Relaxed crystal structures

MgAl2SiO6 (R-3m), relaxed in r2SCAN:
{"group": "R-3m", "cell": {"a": 2.818, "c": 45.853}, "sites": [["Mg", "3a", 0, 0, 0], ["Al", "6c", 0, 0, 0.2768], ["Si", "3b", 0, 0, 0.5], ["O", "6c", 0, 0, 0.0715], ["O", "6c", 0, 0, 0.1478], ["O", "6c", 0, 0, 0.3601]]}

MgAl2SiO6 (Pbca), relaxed in r2SCAN:
{"group": "Pbca", "cell": {"a": 18.261, "b": 8.492, "c": 5.154}, "sites": [["Al", "8c", 0.3777, 0.6536, 0.8425], ["Mg", "8c", 0.384, 0.4772, 0.3397], ["Si", "8c", 0.2722, 0.3442, 0.0295], ["Al", "8c", 0.4734, 0.3393, 0.8222], ["O", "8c", 0.183, 0.3359, 0.0256], ["O", "8c", 0.3102, 0.5131, 0.011], ["O", "8c", 0.3022, 0.219, 0.8132], ["O", "8c", 0.5728, 0.3264, 0.8335], ["O", "8c", 0.4286, 0.4994, 0.6855], ["O", "8c", 0.4454, 0.1752, 0.6438]]}

MgAl2SiO6 (P212121), relaxed in r2SCAN:
{"group": "P2_12_12_1", "cell": {"a": 18.155, "b": 8.512, "c": 5.158}, "sites": [["Al", "4a", 0.3757, 0.6526, 0.8465], ["Al", "4a", 0.6248, 0.3443, 0.1457], ["Mg", "4a", 0.3798, 0.4731, 0.3518], ["Mg", "4a", 0.6209, 0.5156, 0.6588], ["Si", "4a", 0.2746, 0.3425, 0.0406], ["Al", "4a", 0.7301, 0.6553, 0.9588], ["Al", "4a", 0.4723, 0.3341, 0.8212], ["Si", "4a", 0.5278, 0.6557, 0.1785], ["O", "4a", 0.1832, 0.3404, 0.026], ["O", "4a", 0.8271, 0.6731, 0.9663], ["O", "4a", 0.3137, 0.5117, 0.0114], ["O", "4a", 0.686, 0.4781, 0.9844], ["O", "4a", 0.3066, 0.2114, 0.8444], ["O", "4a", 0.6975, 0.7972, 0.1699], ["O", "4a", 0.57, 0.321, 0.8325], ["O", "4a", 0.436, 0.6613, 0.1752], ["O", "4a", 0.4299, 0.4969, 0.6929], ["O", "4a", 0.5648, 0.5005, 0.3045], ["O", "4a", 0.4455, 0.1738, 0.6218], ["O", "4a", 0.5546, 0.8058, 0.3518]]}

MgAl2SiO6 (P21/c), relaxed in r2SCAN:
{"group": "P2_1/n", "cell": {"a": 9.248, "b": 8.502, "c": 5.021, "beta": 101.62}, "sites": [["Al", "4e", -0.0033, 0.9041, 0.261], ["Mg", "4e", 0.0009, 0.2775, 0.2533], ["Si", "4e", 0.3031, 0.0938, 0.1963], ["Al", "4e", 0.6995, 0.0912, 0.2996], ["O", "4e", 0.1178, 0.083, 0.1155], ["O", "4e", 0.8934, 0.0798, 0.3788], ["O", "4e", 0.3782, 0.2492, 0.3544], ["O", "4e", 0.6176, 0.2537, 0.1336], ["O", "4e", 0.3599, 0.0731, 0.9111], ["O", "4e", 0.6406, 0.0583, 0.6111]]}

MgAl2SiO6 (P21/c), relaxed in r2SCAN:
{"group": "P2_1/a", "cell": {"a": 12.162, "b": 5.863, "c": 5.539, "beta": 102.46}, "sites": [["Si", "4e", 0.8377, 0.8628, 0.2917], ["Al", "4e", 0.8411, 0.3719, 0.2936], ["Mg", "4e", 0.0914, 0.8767, 0.1845], ["Al", "4e", 0.0886, 0.3876, 0.1837], ["O", "4e", 0.9024, 0.8552, 0.5826], ["O", "4e", 0.906, 0.385, 0.5982], ["O", "4e", 0.9129, 0.8604, 0.0747], ["O", "4e", 0.9279, 0.3813, 0.0768], ["O", "4e", 0.7635, 0.104, 0.2481], ["O", "4e", 0.7625, 0.6309, 0.2413]]}

MgAl2SiO6 (C2/m), relaxed in r2SCAN:
{"group": "C2/m", "cell": {"a": 9.743, "b": 5.681, "c": 13.395, "beta": 89.91}, "sites": [["Mg", "2a", 0, 0, 0], ["Mg", "4i", 0.3334, 0, 0.0443], ["Mg", "2d", 0.5, 0, 0.5], ["Al", "4i", 0.8322, 0, 0.1768], ["Al", "8j", 0.5824, 0.2497, 0.1767], ["Al", "4f", 0.25, 0.25, 0.5], ["Si", "4i", 0.3303, 0, 0.29], ["Si", "4i", 0.0033, 0, 0.3877], ["O", "4i", 0.6652, 0, 0.1088], ["O", "4i", 0.1514, 0, 0.1015], ["O", "8j", 0.9232, 0.2272, 0.1011], ["O", "4i", -0.0016, 0, 0.2622], ["O", "4i", 0.4913, 0, 0.254], ["O", "8j", 0.752, 0.26, 0.2528], ["O", "4i", 0.3259, 0, 0.4181], ["O", "4i", 0.8388, 0, 0.4237], ["O", "8j", 0.0867, 0.2343, 0.4229]]}

MgAl2SiO6 (Pnma), relaxed in r2SCAN:
{"group": "Pbnm", "cell": {"a": 16.481, "b": 7.895, "c": 5.677}, "sites": [["Al", "4c", 0.0027, 0.377, 0.25], ["Mg", "4a", 0, 0, 0], ["Si", "4c", 0.167, 0.1432, 0.25], ["Si", "4c", 0.8307, 0.1348, 0.25], ["Al", "8d", 0.3263, 0.006, 0.0008], ["Mg", "4c", 0.4092, 0.2583, 0.25], ["Al", "4c", 0.5885, 0.2495, 0.25], ["O", "8d", 1.0046, 0.253, 0.9848], ["O", "8d", 0.1636, 0.2623, 0.0117], ["O", "8d", 0.8353, 0.2577, 0.0234], ["O", "4c", 0.0896, 0.0123, 0.25], ["O", "4c", 0.9081, 0.995, 0.25], ["O", "4c", 0.2511, 0.0296, 0.25], ["O", "4c", 0.7474, 0.0199, 0.25], ["O", "4c", 0.0945, 0.505, 0.25], ["O", "4c", 0.9085, 0.5101, 0.25]]}

MgAl2SiO6 (P-1), relaxed in r2SCAN:
{"group": "P-1", "cell": {"a": 6.317, "b": 6.243, "c": 5.017, "alpha": 98.75, "beta": 98.27, "gamma": 85.01}, "sites": [["Al", "2i", 0.0927, 0.902, 0.2549], ["Mg", "2i", 0.7238, 0.2793, 0.2449], ["Si", "2i", 0.214, 0.3918, 0.1982], ["Al", "2i", 0.6031, 0.7973, 0.2992], ["O", "2i", 0.0374, 0.201, 0.1185], ["O", "2i", 0.8146, 0.9756, 0.3813], ["O", "2i", 0.1297, 0.6202, 0.3596], ["O", "2i", 0.3546, 0.8711, 0.1377], ["O", "2i", 0.2903, 0.4278, 0.9119], ["O", "2i", 0.5777, 0.7033, 0.6104]]}

MgAl2SiO6 (P21/c), relaxed in r2SCAN:
{"group": "P2_1/c", "cell": {"a": 8.503, "b": 5.155, "c": 18.176, "beta": 90.8}, "sites": [["Al", "4e", 0.6547, 0.8568, 0.3739], ["Al", "4e", 0.8455, 0.3438, 0.377], ["Mg", "4e", 0.4788, 0.3541, 0.3784], ["Mg", "4e", 0.0222, 0.8396, 0.3805], ["Si", "4e", 0.3402, 0.0424, 0.2736], ["Al", "4e", 0.152, 0.5386, 0.2709], ["Al", "4e", 0.3434, 0.8192, 0.473], ["Si", "4e", 0.1644, 0.3217, 0.4722], ["O", "4e", 0.3344, 0.0327, 0.1822], ["O", "4e", 0.5124, 0.0119, 0.3106], ["O", "4e", 0.2103, 0.8446, 0.3053], ["O", "4e", 0.329, 0.8229, 0.5705], ["O", "4e", 0.5046, 0.6963, 0.429], ["O", "4e", 0.1825, 0.6213, 0.4451], ["O", "4e", 0.1655, 0.5249, 0.1741], ["O", "4e", 0.9789, 0.5129, 0.3176], ["O", "4e", 0.2964, 0.3298, 0.3034], ["O", "4e", 0.1695, 0.3306, 0.5639], ["O", "4e", 0.0077, 0.1927, 0.4363], ["O", "4e", 0.3139, 0.1467, 0.4462]]}

MgAl2SiO6 (C2), relaxed in r2SCAN:
{"group": "C2", "cell": {"a": 9.252, "b": 8.481, "c": 5.021, "beta": 101.49}, "sites": [["Al", "2a", 0, 0.904, 0], ["Al", "2b", 0, 0.0948, 0.5], ["Mg", "2a", 0, 0.2791, 0], ["Mg", "2b", 0, 0.7234, 0.5], ["Si", "4c", 0.3033, 0.091, 0.9484], ["Al", "4c", 0.2996, 0.9052, 0.4506], ["O", "4c", 0.12, 0.0804, 0.8736], ["O", "4c", 0.3765, 0.2476, 0.1036], ["O", "4c", 0.3587, 0.0716, 0.6606], ["O", "4c", 0.1039, 0.9188, 0.3602], ["O", "4c", 0.3851, 0.7438, 0.6197], ["O", "4c", 0.3604, 0.9399, 0.1418]]}

MgGa2SiO6 (Cmcm), relaxed in r2SCAN:
{"group": "Cmcm", "cell": {"a": 16.922, "b": 8.111, "c": 5.828}, "sites": [["Mg", "4c", 0, 0.3792, 0.25], ["Mg", "4a", 0, 0, 0], ["Si", "8g", 0.165, 0.1358, 0.25], ["Ga", "8e", 0.3231, 0, 0], ["Ga", "8g", 0.4122, 0.2553, 0.25], ["O", "8f", 0, 0.2418, 0.9697], ["O", "16h", 0.1622, 0.2519, 0.0205], ["O", "8g", 0.0892, 0.0059, 0.25], ["O", "8g", 0.2465, 0.0253, 0.25], ["O", "8g", 0.0995, 0.519, 0.25]]}

MgGa2SiO6 (P-1), relaxed in r2SCAN:
{"group": "P-1", "cell": {"a": 6.431, "b": 6.364, "c": 5.121, "alpha": 98.47, "beta": 97.88, "gamma": 85.26}, "sites": [["Ga", "2i", 0.0905, 0.8957, 0.2521], ["Mg", "2i", 0.7294, 0.283, 0.2477], ["Si", "2i", 0.2184, 0.3909, 0.1977], ["Ga", "2i", 0.5984, 0.797, 0.2996], ["O", "2i", 0.0392, 0.2104, 0.125], ["O", "2i", 0.8132, 0.9818, 0.3782], ["O", "2i", 0.1387, 0.6117, 0.3664], ["O", "2i", 0.3509, 0.8717, 0.1202], ["O", "2i", 0.2867, 0.4337, 0.9145], ["O", "2i", 0.5728, 0.705, 0.6239]]}

MgAl2SiO6 (P2/c), relaxed in r2SCAN:
{"group": "P2/c", "cell": {"a": 4.971, "b": 8.575, "c": 9.649, "beta": 110.33}, "sites": [["Mg", "2e", 0, 0.0272, 0.25], ["Mg", "2f", 0.5, 0.8465, 0.25], ["Al", "2e", 0, 0.654, 0.25], ["Al", "2f", 0.5, 0.4862, 0.25], ["Al", "4g", 0.1467, 0.3486, 0.445], ["Si", "4g", 0.3537, 0.1666, 0.0547], ["O", "4g", 0.2251, 0.1742, 0.8717], ["O", "4g", 0.2397, 0.3277, 0.1162], ["O", "4g", 0.2495, 0.3503, 0.6389], ["O", "4g", 0.2551, 0.4999, 0.3578], ["O", "4g", 0.2577, 0.0198, 0.1271], ["O", "4g", 0.2962, 0.1809, 0.3946]]}
